Relaxed surfaces of Gd2CuTiO6 (P21/m)

Miller indices refer to the conventional cell with roughly a = 5.8 Å, b = 7.5 Å, c = 5.4 Å, beta = 85.7°. A slab's termination, or an adsorbate's site, needn't be the most stable one. Unless it was free, the lattice is the bulk crystal's, which may come from another functional.

A (121) slab (16 Cu, 32 Gd, 96 O and 16 Ti atoms), relaxed in r2SCAN:
160
Lattice="13.0767 0 0 4.9932 12.9073 0 0 0 26.7407" pbc="T T F"
O 12.193 5.243 7.863
O 8.151 11.697 7.862
O 4.834 1.27 8.291
O 9.355 4.183 8.258
O 5.908 5.916 8.312
O 13.869 7.723 8.291
O 5.313 10.637 8.258
O 14.943 12.37 8.312
O 7.454 0.407 8.743
O 3.412 6.861 8.743
O 2.826 4.237 8.783
Gd 14.131 5.663 8.846
O 11.861 10.69 8.783
Gd 10.089 12.116 8.845
Ti 10.841 4.958 8.971
Ti 6.799 11.412 8.971
Ti 4.408 5.335 9.119
Ti 13.443 11.788 9.119
O 1.268 0.613 9.228
Cu 6.348 1.937 9.22
Gd 3.059 2.08 9.171
O 10.303 7.067 9.228
Cu 15.383 8.39 9.22
Gd 12.094 8.534 9.171
Gd 9.64 1.692 9.425
Cu 12.931 1.88 9.396
Gd 5.598 8.145 9.425
Cu 8.889 8.333 9.396
O 11.474 3.051 9.478
Gd 7.582 4.773 9.453
O 7.432 9.505 9.478
Gd 16.617 11.227 9.453
O 5.32 3.575 9.767
O 14.355 10.028 9.767
O 7.818 2.652 10.295
O 3.776 9.105 10.295
O 11.633 0.399 10.382
O 7.591 6.853 10.383
O 12.514 5.544 10.481
O 8.473 11.998 10.481
O 9.897 4.828 10.83
O 4.913 6.13 10.81
O 5.856 11.281 10.83
O 13.948 12.584 10.81
O 13.705 2.682 10.994
O 9.663 9.136 10.993
O 5.68 0.63 11.086
O 14.715 7.084 11.086
O 3.201 1.751 11.396
O 12.236 8.204 11.396
Gd 0.915 0.445 11.714
Gd 9.95 6.899 11.713
Gd 11.736 3.691 11.786
Gd 7.694 10.144 11.786
O 10.042 2.019 11.896
O 6.001 8.473 11.896
Ti 10.628 0.051 11.962
Gd 5.469 2.881 12.007
Cu 8.575 3.411 11.977
O 7.024 4.633 11.976
Ti 13.163 6.447 11.989
Ti 6.587 6.504 11.962
Gd 14.503 9.334 12.007
Cu 4.533 9.865 11.977
O 16.059 11.087 11.976
Ti 9.122 12.901 11.989
Cu 2.109 3.274 12.075
Cu 11.144 9.727 12.075
Gd 3.269 6.151 12.409
Gd 12.304 12.605 12.409
O 14.169 4.895 12.641
O 10.127 11.349 12.64
O 3.693 3.977 12.939
O 12.728 10.431 12.939
O 11.593 5.943 12.982
O 7.552 12.397 12.982
O 12.107 0.463 13.116
O 8.065 6.917 13.116
O 7.335 1.783 13.24
O 3.293 8.237 13.239
O 5.467 6.237 13.505
O 14.501 12.691 13.505
O 4.737 1.103 13.628
O 13.772 7.557 13.628
O 1.208 2.079 13.76
O 9.109 4.043 13.805
O 10.243 8.532 13.76
O 5.067 10.497 13.805
O 11.71 3.126 14.104
O 7.669 9.58 14.103
Gd 9.534 1.87 14.335
Gd 5.492 8.324 14.335
Cu 10.691 4.746 14.668
Gd 7.333 5.139 14.736
Cu 6.65 11.2 14.668
Gd 16.367 11.592 14.735
Ti 6.216 1.516 14.781
Ti 12.716 1.573 14.756
O 5.777 3.385 14.772
Cu 4.226 4.607 14.764
O 2.759 6 14.849
Ti 8.674 8.026 14.755
Ti 15.251 7.97 14.781
O 14.812 9.839 14.772
Cu 13.261 11.061 14.764
O 11.794 12.453 14.849
Gd 2.852 1.121 15.03
Gd 14.142 4.33 14.959
Gd 11.887 7.575 15.03
Gd 10.101 10.784 14.959
O 9.604 6.273 15.348
O 5.563 12.726 15.348
O 11.164 0.935 15.656
O 12.176 5.341 15.746
O 7.123 7.389 15.656
O 8.134 11.795 15.745
O 7.889 1.889 15.934
O 2.906 3.191 15.917
O 3.847 8.343 15.933
O 11.941 9.644 15.917
O 13.363 2.477 16.263
O 9.322 8.931 16.263
O 5.213 1.165 16.363
O 4.983 5.368 16.45
O 14.248 7.618 16.363
O 14.018 11.822 16.45
O 7.482 4.444 16.974
O 16.517 10.898 16.974
Gd 5.218 3.245 17.291
O 14.406 4.967 17.269
Cu 12.948 6.14 17.346
Gd 3.162 6.332 17.318
Gd 14.253 9.699 17.291
O 10.364 11.421 17.269
Cu 8.906 12.593 17.346
Gd 12.197 12.786 17.318
O 2.5 0.952 17.518
Cu 6.45 6.082 17.522
O 11.535 7.406 17.518
Cu 15.486 12.536 17.522
Ti 8.394 2.689 17.624
Gd 9.745 5.943 17.575
Ti 4.352 9.143 17.624
Gd 5.703 12.396 17.575
Ti 1.962 3.064 17.775
Ti 10.997 9.518 17.775
Gd 11.747 2.357 17.9
Gd 7.705 8.81 17.898
O 9.395 1.165 17.997
O 9.976 3.786 17.961
O 5.352 7.618 17.997
O 5.935 10.239 17.96
O 6.895 2.105 18.432
O 15.93 8.559 18.432
O 12.008 0.293 18.451
O 3.448 3.833 18.49
O 7.966 6.747 18.451
O 12.483 10.287 18.49
O 13.686 2.774 18.882
O 9.644 9.228 18.881

A (12-1) slab (16 Cu, 32 Gd, 96 O and 16 Ti atoms), relaxed in r2SCAN:
160
Lattice="13.0767 0 0 -3.5425 13.3783 0 0 0 26.472" pbc="T T F"
O 3.936 5.122 8.001
O 8.703 11.812 8.001
O 1.622 6.408 8.278
O 6.389 13.098 8.277
O 0.819 1.9 8.377
O 5.585 8.59 8.377
O 6.146 3.607 8.473
O -2.164 10.296 8.473
O 3.487 2.349 8.656
Gd 1.914 4.19 8.661
O 8.253 9.038 8.656
Gd 6.68 10.879 8.661
Gd 12.189 0.433 8.948
Gd 3.879 7.122 8.949
O 7.324 0.16 9.193
O 10.434 2.189 9.176
O -0.985 6.85 9.193
O 2.125 8.878 9.177
Ti 8.992 0.871 9.284
Ti 0.682 7.56 9.284
Ti 2.218 1.252 9.372
Gd 5.631 1.585 9.438
Cu 11.821 3.353 9.418
Cu 4.713 4.309 9.41
Ti 6.985 7.942 9.372
Gd 10.398 8.274 9.438
Cu 3.511 10.042 9.418
Cu 9.48 10.998 9.41
Gd 7.701 4.613 9.662
Gd -0.609 11.302 9.662
O 6.031 6.286 9.805
O -2.279 12.975 9.805
O 3.867 0.093 9.965
O 8.634 6.782 9.965
O 0.164 4.13 10.236
O 4.931 10.82 10.236
O 8.034 2.534 10.369
O 3.197 4.902 10.421
O -0.276 9.224 10.369
O 7.964 11.591 10.421
O 5.313 3.322 10.883
O 10.08 10.012 10.883
O 9.456 0.267 10.99
O 1.899 2.1 10.96
O 10.116 4.773 10.96
O 1.146 6.956 10.991
O 6.666 8.789 10.96
O 1.807 11.462 10.96
O 12.078 0.877 11.237
O 3.768 7.566 11.238
Gd -0.747 5.727 11.524
Gd 4.02 12.416 11.525
Gd 10.141 2.542 11.628
Gd 1.831 9.231 11.628
O 5.943 0.688 11.746
O 10.71 7.377 11.746
Ti 9.206 6.2 11.758
Ti 0.897 12.889 11.758
Cu 0.404 2.994 11.873
O 7.604 5.116 11.936
Cu 5.171 9.683 11.873
O -0.705 11.805 11.936
Cu 6.87 2.839 11.97
Ti 2.681 6.215 12.045
Cu -1.44 9.528 11.97
Ti 7.448 12.904 12.045
Gd 1.2 -0.001 12.14
Gd 5.967 6.688 12.14
Gd 3.506 3.235 12.282
Gd 8.273 9.924 12.282
O 1.641 4.751 12.655
O 6.408 11.44 12.655
O 3.52 0.99 12.903
O 11.833 3.617 12.917
O 4.216 5.447 12.915
O 8.287 7.68 12.903
O 3.523 10.306 12.918
O 8.983 12.136 12.915
O 8.414 2.406 13.067
O 0.105 9.095 13.067
O 0.848 1.845 13.408
O 5.615 8.534 13.408
O 10.507 0.633 13.559
O 5.744 3.263 13.573
O 9.813 5.494 13.56
O 2.197 7.322 13.559
O -2.566 9.952 13.573
O 1.503 12.183 13.561
O -0.688 6.189 13.821
O 4.079 12.879 13.821
Gd 5.755 1.017 14.195
Gd 10.522 7.706 14.195
Gd 8.062 4.252 14.336
Gd -0.248 10.941 14.336
Ti 11.348 4.727 14.433
Ti 3.039 11.416 14.434
Cu 2.39 1.412 14.504
O 6.425 5.825 14.54
Cu 7.157 8.102 14.504
O -1.885 12.514 14.54
Cu 8.858 1.26 14.6
Cu 0.549 7.949 14.601
O 3.319 3.564 14.729
Ti 4.823 4.741 14.72
O 8.086 10.253 14.729
Ti 9.59 11.43 14.72
Gd 12.198 1.711 14.849
Gd 3.889 8.4 14.849
Gd 1.7 5.213 14.953
Gd 6.467 11.902 14.953
O 10.26 3.374 15.237
O 1.951 10.063 15.237
O 7.362 2.151 15.516
O -0.195 3.984 15.486
O 3.914 6.168 15.516
O -0.948 8.84 15.516
O 4.572 10.673 15.486
O 8.681 12.857 15.516
O 3.947 0.927 15.592
O 8.714 7.617 15.592
O 1.231 1.718 16.109
O 10.832 6.037 16.054
O 5.998 8.407 16.109
O 2.523 12.726 16.054
O 9.097 0.123 16.24
O 0.788 6.812 16.24
O 5.395 4.158 16.51
O 10.162 10.848 16.51
O 7.998 4.655 16.67
O -0.312 11.344 16.67
Gd 6.329 6.329 16.815
Gd -1.981 13.018 16.815
Gd 3.629 2.666 17.038
Gd 8.396 9.355 17.038
Cu 10.519 0.898 17.059
Ti 7.043 2.999 17.104
Cu 9.316 6.631 17.066
Cu 2.209 7.587 17.059
Ti -1.267 9.688 17.104
Cu 1.006 13.32 17.066
Ti 0.27 3.381 17.193
Ti 5.037 10.07 17.193
O 11.905 2.063 17.299
O 1.938 4.094 17.281
O 3.595 8.752 17.299
O 6.705 10.783 17.281
Gd 10.15 3.818 17.527
Gd 1.84 10.507 17.527
Gd 7.349 0.061 17.814
O 5.775 1.902 17.819
Gd -0.961 6.751 17.814
O 10.542 8.591 17.819
O 3.116 0.644 18.004
O 7.884 7.333 18.004
O 8.443 2.351 18.099
O 0.133 9.041 18.099
O -0.669 4.532 18.2
O 4.098 11.221 18.2
O 10.094 5.817 18.475
O 1.784 12.506 18.475

A (111) slab (12 Cu, 24 Gd, 72 O and 12 Ti atoms), relaxed in r2SCAN with the first 44 atoms held:
120
Lattice="9.1982 0 0 3.4522 14.1041 0 0 0 26.0043" pbc="T T F"
O 4.927 4.591 11.135
O 11.252 11.643 11.135
O 2.733 0.922 11.28
O 9.058 7.974 11.28
Cu 1.468 2.471 11.505
Ti 9.23 5.998 11.506
Cu 7.793 9.523 11.505
Ti 6.357 13.05 11.506
O 9.403 4.021 11.737
O 6.53 11.074 11.737
O 7.208 0.354 11.877
O 4.335 7.406 11.877
O 1.878 6.173 12.152
O 8.204 13.225 12.152
Gd 7.657 2.693 12.552
Gd 4.784 9.745 12.552
O 5.112 1.892 12.684
Gd 6.109 6.215 12.745
O 2.239 8.944 12.684
Gd 12.434 13.267 12.745
O 2.631 3.238 12.899
O 8.956 10.29 12.899
Ti 5.939 0.182 13.301
O 0.388 1.322 13.285
Cu 4.5 3.708 13.301
O 8.616 6.093 13.319
Ti 3.066 7.234 13.301
O 6.713 8.374 13.285
Cu 10.826 10.76 13.301
O 5.743 13.145 13.319
O 6.373 4.177 13.703
O 3.5 11.229 13.703
Gd 2.895 1.201 13.857
O 3.895 5.526 13.917
Gd 9.22 8.253 13.857
O 10.221 12.578 13.917
Gd 1.345 4.723 14.05
Gd 7.67 11.775 14.05
O 7.126 1.243 14.451
O 4.253 8.295 14.451
O 4.669 0.011 14.725
O 1.796 7.063 14.725
O 8.8 3.394 14.869
O 5.927 10.446 14.869
O 1.805 4.634 7.425
O 8.131 11.687 7.425
O 2.619 1.72 7.831
O 8.944 8.772 7.831
Ti 3.05 3.437 8.022
Cu 2.217 6.389 7.981
Ti 9.375 10.489 8.022
Cu 8.542 13.441 7.981
O 7.565 5.041 8.364
O 4.692 12.093 8.364
O 4.835 3.741 8.501
O 11.16 10.793 8.501
Gd 1.53 0.194 9.079
Gd 9.302 3.901 9.144
Gd 7.855 7.246 9.079
Gd 6.429 10.953 9.144
O 5.723 0.662 9.209
O 5.406 6.48 9.183
O 2.85 7.714 9.209
O 11.732 13.533 9.183
Ti 6.111 4.784 9.49
Ti 3.238 11.836 9.49
Cu 7.583 1.219 9.613
Cu 4.71 8.271 9.613
O 9.849 5.957 9.727
O 6.976 13.009 9.727
O 2.548 3.589 9.796
O 8.873 10.641 9.796
O 9.438 1.796 10.01
O 6.565 8.848 10.01
O 6.944 2.979 10.254
O 4.071 10.031 10.254
Gd 3.228 5.784 10.422
Gd 9.553 12.836 10.422
Gd 4.596 2.247 10.475
Gd 10.922 9.299 10.475
O 7.404 5.795 10.908
O 4.531 12.847 10.908
Ti 8.986 1.361 15.086
Ti 6.113 8.413 15.086
Cu 7.495 4.84 15.171
Cu 4.622 11.892 15.171
O 6.411 6.479 15.422
O 3.538 13.531 15.422
O 4.04 2.893 15.493
O 10.365 9.945 15.494
O 1.61 1.586 15.736
O 7.935 8.638 15.737
Gd 4.586 5.068 16.166
Gd 10.911 12.12 16.166
Gd 5.938 1.729 16.369
O 1.873 4.523 16.424
Gd 3.066 8.781 16.369
O 8.198 11.575 16.424
O 6.771 4.034 16.776
O 3.898 11.086 16.776
O 8.321 1.467 16.894
O 5.448 8.518 16.894
O 3.301 6.676 17.085
O 9.625 13.728 17.085
Ti 3.061 2.662 17.208
Cu 1.549 6.241 17.187
Ti 9.387 9.713 17.208
Cu 7.873 13.293 17.187
Gd 9.091 3.587 17.29
Gd 6.218 10.639 17.291
Gd 1.189 0.268 17.496
O 3.923 0.985 17.487
Gd 7.512 7.319 17.496
O 10.251 8.038 17.488
O 9.042 5.763 17.645
O 6.169 12.814 17.649
O 4.143 3.759 17.978
O 10.467 10.812 17.978
O 1.496 2.294 18.28
O 7.821 9.345 18.28

A (101) slab (12 Cu, 24 Gd, 72 O and 12 Ti atoms), relaxed in r2SCAN:
120
Lattice="7.4705 0 0 0 15.2296 0 0 0 27.3208" pbc="T T F"
O 0.462 5.344 7.693
O 3.275 5.346 7.693
O 0.462 12.959 7.693
O 3.275 12.96 7.693
Gd 1.867 7.1 7.917
Gd 1.867 14.715 7.917
Gd 1.87 3.747 8.271
Gd 1.87 11.362 8.272
O 1.869 1.567 8.637
O 1.869 9.182 8.637
O 4.009 7.467 9.185
O 7.2 7.467 9.181
O 4.009 15.082 9.185
O 7.2 15.082 9.181
O 5.603 4.982 9.32
O 5.603 12.597 9.32
Cu 3.762 1.732 9.531
Cu 7.44 1.731 9.534
Ti 3.899 5.646 9.474
Ti 7.308 5.645 9.474
Cu 3.762 9.346 9.531
Cu 7.44 9.346 9.534
Ti 3.899 13.261 9.474
Ti 7.308 13.26 9.474
O 1.868 5.908 9.841
O 1.868 13.523 9.841
O 0.391 3.568 10.015
O 3.346 3.567 10.016
O 0.391 11.183 10.015
O 3.346 11.182 10.016
O 5.602 1.981 10.149
O 5.602 9.596 10.149
Gd 5.603 0.018 11.265
Gd 5.603 7.633 11.265
Gd 5.603 3.875 11.446
O 4.134 5.836 11.399
O 7.072 5.838 11.398
Gd 5.603 11.49 11.446
O 4.134 13.451 11.399
O 7.072 13.452 11.398
O 0.424 1.077 11.814
O 3.311 1.076 11.815
Gd 1.867 3.092 11.817
O 0.424 8.692 11.814
O 3.311 8.691 11.815
Gd 1.867 10.706 11.817
Gd 1.867 6.878 11.945
Gd 1.867 14.493 11.945
O 1.868 4.944 13.12
O 1.868 12.559 13.119
O 4.124 3.289 13.177
O 7.084 3.29 13.174
O 4.124 10.904 13.177
O 7.084 10.905 13.174
O 5.603 0.862 13.369
O 5.603 8.477 13.369
Ti 0 1.398 13.66
Ti 3.735 1.398 13.66
Cu 3.734 5.205 13.66
Cu 7.469 5.206 13.661
Ti 0 9.013 13.66
Ti 3.735 9.013 13.66
Cu 3.734 12.82 13.66
Cu 7.469 12.821 13.661
O 1.868 1.934 13.952
O 1.868 9.549 13.952
O 0.389 7.122 14.144
O 3.349 7.121 14.147
O 0.389 14.737 14.143
O 3.349 14.736 14.147
O 5.603 5.467 14.201
O 5.603 13.082 14.201
Gd 5.602 3.533 15.375
Gd 5.602 11.148 15.376
O 4.159 1.719 15.506
O 7.047 1.72 15.505
Gd 5.602 7.32 15.504
O 4.159 9.334 15.506
O 7.047 9.335 15.505
Gd 5.602 14.934 15.504
O 0.399 4.575 15.922
O 3.337 4.574 15.923
Gd 1.868 6.536 15.875
O 0.399 12.19 15.922
O 3.337 12.188 15.923
Gd 1.868 14.151 15.875
Gd 1.867 2.778 16.056
Gd 1.867 10.393 16.056
O 1.867 0.815 17.171
O 1.867 8.43 17.171
O 4.126 6.843 17.306
O 7.081 6.844 17.305
O 4.126 14.458 17.306
O 7.081 14.459 17.305
O 5.604 4.503 17.479
O 5.604 12.118 17.479
Cu 0.027 1.065 17.79
Cu 3.705 1.065 17.787
Ti 0.163 4.765 17.846
Ti 3.573 4.766 17.847
Cu 0.027 8.68 17.79
Cu 3.705 8.68 17.787
Ti 0.163 12.38 17.846
Ti 3.573 12.381 17.847
O 1.868 5.429 18.001
O 1.868 13.044 18.001
O 0.274 2.944 18.136
O 3.465 2.944 18.14
O 0.274 10.559 18.136
O 3.465 10.559 18.14
O 5.605 1.229 18.684
O 5.605 8.844 18.683
Gd 5.605 6.664 19.049
Gd 5.605 14.279 19.049
Gd 5.602 3.311 19.404
Gd 5.602 10.926 19.404
O 4.197 5.067 19.628
O 7.01 5.066 19.628
O 4.197 12.682 19.628
O 7.01 12.68 19.628
